Relaxed surfaces of Sc7B12Hg4 (P-3m1)

Miller indices refer to the conventional cell with roughly a = 3.2 Å, c = 33.5 Å. A slab's termination, or an adsorbate's site, needn't be the most stable one. Unless it was free, the lattice is the bulk crystal's, which may come from another functional.

A (0001) slab (12 B, 4 Hg and 7 Sc atoms), relaxed in r2SCAN with the first 19 atoms held:
23
Lattice="3.1678 0 0 -1.5839 2.7434 0 0 0 45.8089" pbc="T T F"
Sc 0 0 12.434
B 1.584 0.914 14.093
B 0 1.829 14.086
Sc 0 0 15.879
B 1.584 0.914 17.627
B 0 1.829 17.628
Sc 0 0 19.385
B 1.584 0.914 21.147
B 0 1.829 21.147
Sc 0 0 22.904
B 1.584 0.914 24.662
B 0 1.829 24.662
Sc 0 0 26.424
B 1.584 0.914 28.181
B 0 1.829 28.182
Sc 0 0 29.93
B 1.584 0.914 31.723
B 0 1.829 31.716
Sc 0 0 33.375
Hg 0 1.829 7.263
Hg 1.584 0.914 9.981
Hg 0 1.829 35.827
Hg 1.584 0.914 38.546

A (01-13) slab (48 B, 16 Hg and 28 Sc atoms), relaxed in r2SCAN with the first 36 atoms held:
92
Lattice="3.1678 0 0 -1.5839 34.5696 0 0 0 25.6093" pbc="T T F"
Hg 0 20.526 10.989
B 0 28.356 10.952
B 1.584 31.992 11.003
B 0 4.69 11.104
B 1.584 8.347 11.149
Sc 1.584 23.094 11.301
Sc 0 33.916 11.472
Sc 0 10.17 11.644
B 0 24.916 11.796
B 1.584 28.573 11.841
B 0 1.272 11.942
B 1.584 4.907 11.993
Hg 1.584 12.738 11.956
Hg 0 15.446 12.234
Sc 0 30.498 12.31
Sc 0 6.823 12.464
B 1.584 25.141 12.682
B 1.584 1.489 12.83
B 1.584 32.427 12.779
B 1.584 8.776 12.927
Sc 0 27.093 13.145
Sc 0 3.418 13.299
Hg 0 18.471 13.375
B 1.584 29.009 13.617
Hg 1.584 21.179 13.653
B 0 32.645 13.667
B 1.584 5.343 13.769
B 0 9 13.814
Sc 0 23.747 13.965
Sc 0 0 14.137
Sc 1.584 10.823 14.309
B 1.584 25.569 14.46
B 0 29.226 14.505
B 1.584 1.925 14.607
Hg 0 13.391 14.621
B 0 5.56 14.657
Hg 1.584 20.093 7.81
B 1.584 31.315 7.831
Hg 0 17.435 7.93
Sc 0 25.86 7.873
Sc 0 2.176 8.041
B 1.584 7.712 7.984
B 0 31.416 8.27
B 0 7.794 8.435
B 1.584 27.479 8.506
Sc 0 22.533 8.586
B 1.584 3.829 8.657
Sc 1.584 33.427 8.841
Sc 1.584 9.729 9.04
Hg 0 12.274 9.118
Hg 1.584 14.882 9.143
B 1.584 24.24 9.192
B 0 27.82 9.219
B 1.584 0.676 9.364
B 0 4.167 9.362
Sc 1.584 29.746 9.615
Sc 1.584 6.114 9.75
B 0 24.487 10.025
B 0 31.811 10.12
B 0 0.868 10.196
B 0 8.153 10.271
Sc 1.584 26.394 10.564
Sc 1.584 2.748 10.728
Hg 1.584 17.833 10.676
Hg 1.584 16.084 14.933
Sc 1.584 31.169 14.881
Sc 1.584 7.522 15.046
B 0 25.763 15.338
B 0 33.049 15.413
B 0 2.105 15.489
B 0 9.43 15.584
Sc 1.584 27.802 15.86
Sc 1.584 4.17 15.995
B 0 29.749 16.248
B 1.584 33.24 16.245
B 0 6.097 16.39
B 1.584 9.677 16.417
Hg 1.584 19.035 16.467
Hg 0 21.642 16.491
Sc 1.584 24.187 16.569
Sc 1.584 0.489 16.768
Sc 0 11.383 17.024
B 1.584 30.088 16.953
B 1.584 6.437 17.103
B 0 26.122 17.174
B 0 2.5 17.34
B 1.584 26.205 17.626
Sc 0 31.74 17.568
Sc 0 8.056 17.736
Hg 0 16.482 17.679
B 1.584 2.602 17.778
Hg 1.584 13.824 17.799

A (10-13) slab (48 B, 16 Hg and 28 Sc atoms), relaxed in r2SCAN with the first 36 atoms held:
92
Lattice="3.1678 0 0 1.5839 34.5696 0 0 0 25.6094" pbc="T T F"
B 1.584 0.619 11.003
B 3.168 4.255 10.952
B 3.168 27.921 11.104
B 1.584 24.27 11.151
Sc 1.584 9.517 11.301
Hg 1.584 17.382 11.346
Sc 1.584 33.263 11.472
Hg 3.168 14.575 11.599
Sc 3.168 22.44 11.644
B 1.584 4.036 11.84
B 3.168 7.687 11.794
B 3.168 31.338 11.942
B 1.584 27.702 11.992
Sc 3.168 2.112 12.31
Sc 3.168 25.787 12.464
B 1.584 7.476 12.684
B 1.584 0.183 12.779
Hg 3.168 11.649 12.765
Hg 3.168 19.655 12.844
B 1.584 31.121 12.83
B 1.584 23.827 12.926
Sc 3.168 5.517 13.145
Sc 3.168 29.192 13.299
B 1.584 3.601 13.617
B 1.584 34.535 13.667
B 3.168 23.617 13.816
B 1.584 27.268 13.769
Sc 3.168 8.863 13.965
Hg 3.168 16.729 14.01
Sc 3.168 32.61 14.137
Hg 1.584 13.922 14.264
Sc 1.584 21.787 14.309
B 3.168 3.383 14.505
B 1.584 7.034 14.458
B 1.584 30.685 14.607
B 3.168 27.049 14.657
Hg 3.168 20.736 7.474
B 1.584 1.293 7.831
Sc 3.168 6.72 7.86
B 1.584 24.968 7.979
Sc 3.168 30.434 8.042
Hg 3.168 17.791 8.241
B 3.168 1.192 8.271
B 3.168 24.859 8.429
B 1.584 5.12 8.507
Sc 3.168 9.999 8.577
Hg 1.584 15.094 8.648
B 1.584 28.783 8.659
Sc 3.168 33.752 8.842
Sc 1.584 22.902 8.963
B 3.168 4.782 9.223
B 1.584 8.338 9.195
B 3.168 28.447 9.365
B 1.584 31.934 9.366
Sc 1.584 2.86 9.616
Hg 1.584 12.306 9.624
Sc 1.584 26.509 9.766
B 3.168 8.117 10.032
B 3.168 0.798 10.119
Hg 1.584 20.202 10.228
B 3.168 31.744 10.198
B 3.168 24.447 10.262
Sc 1.584 6.204 10.567
Sc 1.584 29.865 10.73
Sc 1.584 1.439 14.88
Sc 1.584 25.1 15.042
B 3.168 6.857 15.348
Hg 1.584 11.102 15.381
B 1.584 34.129 15.412
B 3.168 30.506 15.49
B 3.168 23.187 15.577
Sc 1.584 4.794 15.844
Hg 1.584 18.998 15.985
Sc 1.584 28.444 15.994
B 3.168 2.857 16.245
B 3.168 33.939 16.243
B 1.584 22.966 16.414
B 3.168 26.521 16.387
Sc 1.584 8.402 16.647
Sc 1.584 32.122 16.768
B 1.584 2.521 16.95
Hg 1.584 16.21 16.961
Sc 3.168 21.305 17.033
B 1.584 26.184 17.103
B 3.168 6.445 17.18
B 3.168 30.112 17.339
Hg 3.168 13.513 17.368
Sc 3.168 0.87 17.567
B 1.584 6.336 17.631
Sc 3.168 24.584 17.749
B 1.584 30.011 17.778
Hg 3.168 10.568 18.136

A (01-11) slab (48 B, 16 Hg and 28 Sc atoms), relaxed in r2SCAN with the first 40 atoms held:
92
Lattice="3.1678 0 0 -1.5839 33.6875 0 0 0 28.1837" pbc="T T F"
Sc 0 10.883 11.872
B 0 32.308 11.956
Sc 0 7.449 12.153
Hg 1.584 18.582 12.16
B 0 28.8 12.243
Sc 0 3.954 12.438
B 0 25.278 12.531
Hg 1.584 13.369 12.586
Sc 0 0.447 12.725
B 1.584 9.303 12.919
Hg 0 21.212 12.863
Sc 1.584 30.627 13.011
B 1.584 5.781 13.206
Hg 0 15.999 13.289
Sc 1.584 27.132 13.297
B 1.584 2.273 13.493
Sc 1.584 23.698 13.577
B 0 9.385 13.829
B 0 32.457 13.779
B 0 5.855 14.118
B 0 28.95 14.066
B 0 2.348 14.404
B 0 25.42 14.354
Sc 1.584 11.106 14.606
B 1.584 32.531 14.691
Sc 1.584 7.672 14.887
Hg 0 18.806 14.895
B 1.584 29.024 14.977
Sc 1.584 4.178 15.172
Hg 0 13.593 15.321
B 1.584 25.501 15.265
Sc 1.584 0.67 15.459
Hg 1.584 21.435 15.597
B 0 9.527 15.653
Sc 0 30.85 15.746
B 0 6.004 15.941
Hg 1.584 16.222 16.023
Sc 0 27.356 16.031
B 0 2.496 16.227
Sc 0 23.922 16.312
B 1.584 8.881 7.883
B 0 8.909 8.34
B 0 28.546 9.006
Sc 1.584 10.761 9.186
Hg 0 18.584 9.387
Sc 1.584 7.148 9.478
B 1.584 28.581 9.456
Hg 0 13.276 9.676
Hg 1.584 21.243 9.673
Sc 1.584 3.73 9.818
Sc 1.584 0.243 10.098
Hg 1.584 15.856 10.12
B 0 9.06 10.21
Sc 0 30.502 10.317
B 0 5.509 10.541
Sc 0 26.848 10.627
B 0 2.051 10.811
Sc 0 23.539 10.826
B 1.584 9.148 11.107
B 1.584 32.278 11.095
B 1.584 28.731 11.347
B 1.584 5.6 11.414
B 1.584 2.122 11.687
B 1.584 25.16 11.668
B 1.584 9.667 16.511
B 1.584 32.636 16.513
B 1.584 29.154 16.746
B 1.584 6.13 16.829
B 1.584 2.563 17.12
B 1.584 25.643 17.076
Sc 0 11.286 17.349
B 0 32.683 17.409
Sc 0 8.006 17.541
B 0 29.214 17.613
Sc 0 4.434 17.86
B 0 25.722 17.975
Sc 0 0.84 18.143
Hg 1.584 18.937 18.058
Sc 1.584 30.908 18.419
Hg 1.584 13.571 18.52
Hg 0 21.509 18.5
B 1.584 6.339 18.719
Sc 1.584 27.616 18.702
Hg 0 16.224 18.801
B 1.584 2.713 19.002
Sc 1.584 24.018 18.993
B 0 6.362 19.191
B 0 32.779 19.302
B 0 2.753 19.48
B 0 25.864 19.846
B 1.584 32.828 19.767
B 1.584 25.892 20.304

A (10-10) slab (48 B, 16 Hg and 28 Sc atoms), relaxed in r2SCAN with the first 46 atoms held:
92
Lattice="3.1678 0 0 0 33.5756 0 0 0 26.7881" pbc="T T F"
B 1.584 1.758 11.108
B 1.584 5.277 11.108
B 1.584 8.819 11.108
Hg 1.584 15.454 11.108
Hg 1.584 20.685 11.108
B 1.584 24.764 11.108
B 1.584 28.298 11.108
B 1.584 31.818 11.108
Sc 0 0 12.022
Sc 0 3.519 12.022
Sc 0 7.025 12.022
Sc 0 10.471 12.022
Sc 0 23.105 12.022
Sc 0 26.55 12.022
Sc 0 30.056 12.022
B 1.584 1.758 12.937
B 1.584 5.277 12.937
B 1.584 8.811 12.937
Hg 1.584 12.891 12.937
Hg 1.584 18.121 12.937
B 1.584 24.757 12.937
B 1.584 28.299 12.937
B 1.584 31.818 12.937
B 0 1.758 13.851
B 0 5.277 13.851
B 0 8.819 13.851
Hg 0 15.454 13.851
Hg 0 20.685 13.851
B 0 24.764 13.851
B 0 28.298 13.851
B 0 31.818 13.851
Sc 1.584 0 14.766
Sc 1.584 3.519 14.766
Sc 1.584 7.025 14.766
Sc 1.584 10.471 14.766
Sc 1.584 23.105 14.766
Sc 1.584 26.55 14.766
Sc 1.584 30.056 14.766
B 0 1.758 15.68
B 0 5.277 15.68
B 0 8.811 15.68
Hg 0 12.891 15.68
Hg 0 18.121 15.68
B 0 24.757 15.68
B 0 28.299 15.68
B 0 31.818 15.68
B 1.584 28.218 7.844
B 1.584 8.802 7.865
B 1.584 31.903 7.854
Hg 0 15.472 7.97
Hg 0 20.819 8.247
B 0 8.793 8.328
B 0 28.214 8.314
B 0 31.908 8.317
Sc 1.584 0.136 9.334
Sc 1.584 6.955 9.319
Sc 1.584 10.56 9.32
Sc 1.584 23.163 9.273
Sc 1.584 30.054 9.308
Sc 1.584 3.531 9.385
Sc 1.584 26.445 9.352
Hg 0 18.109 9.77
Hg 0 13.019 9.921
B 0 5.243 10.248
B 0 8.794 10.207
B 0 24.708 10.241
B 0 28.264 10.211
B 0 31.86 10.209
B 0 1.805 10.252
B 1.584 8.868 16.547
B 1.584 28.333 16.54
B 1.584 31.77 16.536
B 1.584 1.716 16.579
B 1.584 5.311 16.577
B 1.584 24.781 16.581
Hg 1.584 20.556 16.867
Hg 1.584 15.466 17.018
Sc 0 7.13 17.436
Sc 0 30.044 17.403
Sc 0 3.521 17.48
Sc 0 10.412 17.515
Sc 0 23.015 17.468
Sc 0 26.62 17.47
Sc 0 33.439 17.454
B 1.584 1.668 18.471
B 1.584 5.362 18.475
Hg 1.584 12.756 18.541
B 1.584 24.783 18.46
Hg 1.584 18.104 18.818
B 0 1.673 18.934
B 0 5.358 18.944
B 0 24.773 18.923

A (10-11) slab (48 B, 16 Hg and 28 Sc atoms), relaxed in r2SCAN with the first 40 atoms held:
92
Lattice="3.1678 0 0 1.5839 33.6875 0 0 0 27.608" pbc="T T F"
Sc 3.168 22.581 11.584
B 3.168 1.156 11.669
Hg 1.584 12.327 11.664
Sc 3.168 26.015 11.865
B 3.168 4.663 11.955
Hg 1.584 17.54 12.09
B 3.168 8.193 12.244
Sc 3.168 29.51 12.15
Sc 3.168 33.017 12.437
B 1.584 24.153 12.63
Sc 1.584 2.837 12.723
Hg 3.168 14.807 12.784
B 1.584 27.684 12.919
Sc 1.584 6.332 13.009
Hg 3.168 20.02 13.21
B 1.584 31.191 13.205
Sc 1.584 9.766 13.29
B 3.168 1.007 13.491
B 3.168 24.086 13.542
B 3.168 4.515 13.778
B 3.168 27.609 13.83
B 3.168 8.037 14.066
B 3.168 31.117 14.117
Sc 1.584 22.358 14.318
B 1.584 0.933 14.403
Hg 3.168 12.103 14.398
Sc 1.584 25.792 14.599
B 1.584 4.44 14.689
Hg 3.168 17.316 14.824
Sc 1.584 29.286 14.885
B 1.584 7.97 14.978
Sc 1.584 32.794 15.171
B 3.168 23.93 15.364
Sc 3.168 2.614 15.458
Hg 1.584 14.584 15.518
Sc 3.168 6.108 15.743
B 3.168 27.46 15.653
Hg 1.584 19.797 15.944
B 3.168 30.967 15.939
Sc 3.168 9.542 16.024
Hg 3.168 20.566 7.659
B 1.584 28.007 7.844
B 1.584 31.688 8.145
B 3.168 27.966 8.309
B 3.168 31.657 8.606
Sc 1.584 22.852 8.857
B 3.168 8.421 8.997
Hg 3.168 17.705 8.973
Sc 1.584 26.114 9.201
Sc 1.584 29.725 9.448
B 1.584 8.381 9.463
Hg 1.584 14.914 9.776
Sc 1.584 33.377 9.764
B 3.168 24.316 9.95
Sc 3.168 3.064 10.096
B 3.168 27.863 10.201
Sc 3.168 6.475 10.307
Hg 1.584 20.253 10.463
B 3.168 31.463 10.487
Sc 3.168 10.047 10.59
B 1.584 1.273 10.82
B 1.584 24.284 10.832
B 1.584 4.698 11.096
B 1.584 27.806 11.098
B 1.584 8.235 11.341
B 1.584 31.372 11.378
B 1.584 0.752 16.23
B 1.584 23.889 16.267
B 1.584 4.318 16.51
B 1.584 27.425 16.512
B 1.584 7.839 16.776
B 1.584 30.85 16.788
Sc 3.168 22.076 17.018
B 3.168 0.661 17.121
Hg 1.584 11.871 17.145
Sc 3.168 25.648 17.301
B 3.168 4.26 17.407
Sc 3.168 29.059 17.512
B 3.168 7.807 17.658
Hg 1.584 17.21 17.832
Sc 3.168 32.434 17.844
B 1.584 23.742 18.145
Sc 1.584 2.398 18.16
Sc 1.584 6.01 18.407
Hg 3.168 14.418 18.635
B 3.168 23.702 18.611
Sc 1.584 9.272 18.751
B 3.168 0.467 19.002
B 3.168 4.157 19.299
B 1.584 0.436 19.463
B 1.584 4.117 19.764
Hg 3.168 11.558 19.949

A (10-12) slab (48 B, 16 Hg and 28 Sc atoms), relaxed in r2SCAN with the first 46 atoms held:
92
Lattice="3.1678 0 0 0 34.0209 0 0 0 28.9854" pbc="T T F"
Hg 0 14.072 12.021
Sc 0 25.318 12.006
B 1.584 30.664 11.953
Sc 1.584 9.006 12.12
B 0 3.733 12.185
B 1.584 0.112 12.52
B 1.584 23.401 12.619
Sc 0 28.778 12.571
B 0 7.221 12.755
Hg 0 19.234 12.865
B 1.584 3.585 13.087
Sc 0 32.251 13.139
B 1.584 26.896 13.19
Hg 0 11.247 13.413
B 0 23.26 13.523
Sc 0 1.703 13.707
B 1.584 7.081 13.659
B 1.584 30.369 13.758
B 0 26.748 14.093
Sc 1.584 21.475 14.158
Sc 0 5.164 14.272
Hg 0 16.409 14.257
B 1.584 33.838 14.325
Hg 1.584 13.63 14.729
Sc 1.584 24.875 14.713
B 0 30.222 14.66
Sc 0 8.564 14.828
B 1.584 3.291 14.893
B 0 33.691 15.227
B 0 22.958 15.327
Sc 1.584 28.336 15.279
B 1.584 6.779 15.463
Hg 1.584 18.792 15.572
B 0 3.143 15.795
Sc 1.584 31.809 15.846
B 0 26.454 15.898
Hg 1.584 10.805 16.12
B 1.584 22.818 16.23
Sc 1.584 1.261 16.414
B 0 6.638 16.366
B 0 29.927 16.465
B 1.584 26.306 16.8
Sc 0 21.032 16.865
Sc 1.584 4.721 16.979
Hg 1.584 15.967 16.964
B 0 33.396 17.032
Hg 0 20.506 7.161
B 1.584 27.708 8.182
B 0 27.637 8.628
Sc 1.584 22.438 8.752
Hg 1.584 14.117 9.176
B 1.584 0.63 9.318
Sc 1.584 25.669 9.355
B 0 0.557 9.762
Sc 1.584 29.292 9.926
Hg 1.584 19.688 9.961
B 0 23.811 9.973
B 1.584 7.537 10.4
B 0 27.335 10.499
Sc 1.584 32.593 10.466
Hg 1.584 16.895 10.847
B 1.584 23.688 10.844
B 0 7.473 10.874
Sc 1.584 2.227 11.056
B 0 30.799 11.119
Sc 0 21.881 11.42
B 1.584 27.197 11.384
B 0 0.253 11.63
Sc 1.584 5.526 11.588
Sc 0 24.513 17.398
B 1.584 29.786 17.355
B 0 2.842 17.602
Sc 1.584 8.158 17.566
Sc 0 27.811 17.929
B 1.584 33.261 17.867
B 0 6.351 18.142
Hg 0 13.144 18.138
B 1.584 22.566 18.111
B 1.584 2.703 18.487
Sc 0 31.466 18.519
B 0 22.502 18.585
B 1.584 6.228 19.012
Hg 0 10.351 19.024
Sc 0 0.746 19.06
B 1.584 29.482 19.223
Sc 0 4.37 19.631
B 0 29.408 19.667
Hg 0 15.922 19.81
Sc 0 7.601 20.234
B 1.584 2.402 20.358
B 0 2.331 20.803
Hg 1.584 9.532 21.824

A (10-13) slab (48 B, 16 Hg and 28 Sc atoms), relaxed in r2SCAN with the first 36 atoms held:
92
Lattice="3.1678 0 0 1.5839 34.5696 0 0 0 25.6374" pbc="T T F"
B 1.584 3.601 10.966
B 1.584 34.535 11.017
B 1.584 27.268 11.118
B 3.168 23.617 11.165
Sc 3.168 8.863 11.315
Hg 3.168 16.729 11.36
Sc 3.168 32.61 11.486
Hg 1.584 13.922 11.613
Sc 1.584 21.787 11.658
B 1.584 7.034 11.808
B 3.168 3.383 11.854
B 3.168 27.049 12.006
B 1.584 30.685 11.956
Sc 1.584 1.459 12.324
Sc 1.584 25.134 12.478
B 3.168 6.823 12.698
Hg 1.584 10.996 12.779
B 3.168 30.468 12.844
B 1.584 34.099 12.793
Hg 1.584 19.002 12.858
B 3.168 23.174 12.94
Sc 1.584 4.864 13.159
Sc 1.584 28.539 13.313
B 3.168 2.948 13.631
B 3.168 33.882 13.681
B 1.584 22.964 13.83
B 3.168 26.614 13.783
Sc 1.584 8.21 13.979
Hg 1.584 16.076 14.024
Sc 1.584 31.957 14.151
Hg 3.168 13.268 14.278
Sc 3.168 21.134 14.323
B 1.584 2.73 14.519
B 3.168 6.381 14.472
B 3.168 30.032 14.621
B 1.584 26.396 14.671
Hg 1.584 11.926 6.966
B 3.168 0.643 7.845
Sc 1.584 6.09 7.881
B 3.168 24.296 7.976
Sc 1.584 29.781 8.055
B 1.584 0.541 8.284
Hg 3.168 14.415 8.414
B 1.584 24.192 8.433
B 3.168 4.476 8.519
Sc 1.584 9.406 8.576
Hg 1.584 17.221 8.593
B 3.168 28.131 8.671
Sc 1.584 33.099 8.855
Sc 3.168 22.306 9.067
B 1.584 4.137 9.234
B 3.168 7.707 9.194
B 1.584 27.793 9.378
B 3.168 31.283 9.38
Sc 3.168 2.211 9.629
Sc 3.168 25.849 9.769
B 1.584 7.484 10.038
Hg 3.168 11.632 9.959
Hg 3.168 19.581 10.014
B 1.584 0.146 10.134
B 1.584 31.091 10.211
B 1.584 23.809 10.286
Sc 3.168 5.56 10.577
Sc 3.168 29.21 10.742
Sc 3.168 0.788 14.895
Sc 3.168 24.437 15.06
B 1.584 6.189 15.351
B 3.168 33.476 15.426
B 1.584 29.851 15.503
Hg 3.168 10.417 15.623
B 1.584 22.514 15.6
Hg 3.168 18.366 15.678
Sc 3.168 4.149 15.869
Sc 3.168 27.786 16.008
B 1.584 2.204 16.259
B 1.584 33.285 16.258
B 3.168 22.29 16.443
B 1.584 25.86 16.403
Sc 3.168 7.692 16.57
Sc 3.168 31.468 16.782
B 3.168 1.867 16.966
Hg 1.584 12.776 17.045
Sc 1.584 20.592 17.061
B 3.168 25.522 17.118
B 1.584 5.806 17.205
Hg 3.168 15.582 17.223
B 1.584 29.456 17.353
Sc 1.584 0.216 17.582
B 3.168 5.702 17.661
Sc 1.584 23.908 17.756
B 3.168 29.355 17.792
Hg 1.584 18.072 18.671

A (10-14) slab (48 B, 16 Hg and 28 Sc atoms), relaxed in r2SCAN with the first 35 atoms held:
92
Lattice="3.1678 0 0 0 35.3233 0 0 0 25.1065" pbc="T T F"
B 1.584 4.682 10.733
Sc 1.584 34.407 10.828
B 1.584 28.823 10.927
Hg 0 14.384 11.018
Hg 1.584 11.565 11.059
B 0 32.449 11.15
Sc 0 26.865 11.249
B 0 21.266 11.343
B 0 4.405 11.605
B 1.584 24.91 11.572
Sc 1.584 19.405 11.697
Sc 1.584 2.416 11.917
Hg 1.584 8.56 12.001
B 1.584 32.165 12.019
B 0 0.471 12.243
Sc 0 30.21 12.342
B 0 24.625 12.441
Hg 1.584 16.536 12.684
B 1.584 28.255 12.665
Sc 1.584 22.68 12.767
Sc 1.584 5.691 12.987
B 1.584 0.186 13.112
B 0 20.691 13.079
B 0 3.83 13.341
Sc 0 33.555 13.435
B 0 27.971 13.535
Hg 1.584 13.531 13.626
Hg 0 10.712 13.666
B 1.584 31.596 13.757
Sc 1.584 26.012 13.857
B 1.584 20.414 13.951
B 1.584 3.553 14.213
B 0 24.058 14.18
Sc 0 18.552 14.305
Sc 0 1.564 14.525
Hg 1.584 18.212 7.419
Sc 1.584 7.053 7.506
Sc 1.584 24.312 7.623
B 1.584 29.732 7.811
Hg 1.584 15.146 8.03
B 1.584 1.701 8.097
B 0 22.602 8.098
Sc 0 35.234 8.106
Hg 0 12.338 8.187
B 0 29.592 8.241
B 0 5.645 8.328
Hg 0 9.38 8.691
Sc 1.584 27.548 8.665
B 1.584 33.44 8.726
B 1.584 22.198 8.767
Sc 0 20.335 8.962
B 1.584 5.298 9.06
B 0 25.697 9.05
Sc 0 3.28 9.159
B 0 33.085 9.39
B 1.584 1.304 9.699
Sc 1.584 31.15 9.715
B 1.584 25.442 9.865
Hg 0 17.386 10.06
B 0 29.062 10.058
Sc 0 23.526 10.246
Sc 0 6.606 10.435
B 0 1.049 10.54
B 1.584 21.507 10.481
Hg 0 7.708 14.631
B 0 31.357 14.619
B 1.584 34.932 14.817
Sc 1.584 29.364 14.857
B 1.584 23.827 15.052
B 0 27.447 15.244
Sc 0 21.782 15.394
B 1.584 19.826 15.646
Sc 0 4.753 15.721
B 0 34.67 15.656
B 1.584 2.9 15.986
Hg 0 15.758 16.048
B 1.584 27.203 16.06
Sc 1.584 32.685 16.173
B 0 30.695 16.333
B 0 19.506 16.393
Sc 0 25.339 16.443
Hg 0 12.801 16.488
B 0 2.533 16.635
Hg 1.584 9.984 16.616
B 1.584 23.306 16.872
B 1.584 30.289 17.004
Sc 1.584 0.722 17.249
Sc 1.584 18.088 17.214
Hg 1.584 6.892 17.262
B 0 23.168 17.308
B 0 34.274 17.26
Sc 0 28.592 17.489

A (01-12) slab (48 B, 16 Hg and 28 Sc atoms), relaxed in r2SCAN with the first 54 atoms held:
92
Lattice="3.1678 0 0 0 34.0209 0 0 0 29.4746" pbc="T T F"
Sc 0 11.219 11.695
Sc 1.584 27.53 11.809
Hg 0 21.594 11.853
B 0 32.876 11.862
B 1.584 2.472 12.198
Hg 1.584 13.754 12.207
Sc 0 7.818 12.251
Sc 1.584 24.13 12.365
B 0 29.403 12.43
Hg 0 16.432 12.696
Sc 0 4.358 12.816
B 1.584 33.024 12.765
B 1.584 9.728 12.865
B 0 25.908 13.001
B 1.584 29.55 13.332
Sc 0 0.885 13.384
B 1.584 6.241 13.435
B 0 9.883 13.766
B 1.584 26.062 13.902
B 1.584 2.767 14.003
Sc 0 31.433 13.951
Hg 0 19.359 14.071
B 0 6.387 14.338
Sc 1.584 11.661 14.402
Sc 0 27.972 14.517
Hg 1.584 22.036 14.56
B 1.584 33.319 14.57
B 0 2.915 14.905
Hg 0 14.197 14.915
Sc 1.584 8.261 14.958
Sc 0 24.572 15.072
B 1.584 29.846 15.137
Hg 1.584 16.874 15.404
Sc 1.584 4.801 15.523
B 0 33.466 15.472
B 0 10.171 15.572
B 1.584 26.35 15.708
B 0 29.993 16.04
Sc 1.584 1.327 16.091
B 0 6.683 16.142
B 1.584 10.325 16.474
B 0 26.505 16.61
B 0 3.209 16.71
Sc 1.584 31.875 16.659
Hg 1.584 19.801 16.778
B 1.584 6.83 17.045
Sc 0 12.104 17.11
Sc 1.584 28.415 17.224
Hg 0 22.479 17.268
B 0 33.761 17.277
B 1.584 3.357 17.613
Hg 1.584 14.639 17.622
Sc 0 8.703 17.665
Sc 1.584 25.015 17.78
B 1.584 8.908 7.88
B 0 8.971 8.333
Sc 1.584 10.886 9.026
Hg 0 13.438 9.286
B 1.584 32.586 9.527
Sc 1.584 7.308 9.61
Hg 1.584 16.079 9.782
B 0 32.665 9.987
B 1.584 29.024 10.057
Sc 1.584 3.944 10.217
B 0 9.271 10.184
B 0 29.079 10.54
Sc 1.584 0.581 10.711
B 0 5.766 10.803
B 1.584 9.424 11.072
Hg 1.584 18.94 11.081
B 0 2.376 11.346
Sc 1.584 31.012 11.272
B 1.584 5.921 11.666
B 0 30.312 17.809
B 1.584 33.858 18.129
Sc 0 5.221 18.203
Hg 0 17.293 18.394
B 0 26.809 18.403
B 1.584 30.467 18.671
Sc 0 1.631 18.763
B 1.584 7.154 18.935
B 1.584 26.962 19.29
Sc 0 32.289 19.258
B 0 7.209 19.418
B 1.584 3.568 19.487
Hg 0 20.154 19.692
B 0 3.647 19.947
Sc 0 28.925 19.864
Hg 1.584 22.795 20.189
Sc 0 25.348 20.448
B 1.584 27.262 21.141
B 0 27.325 21.595
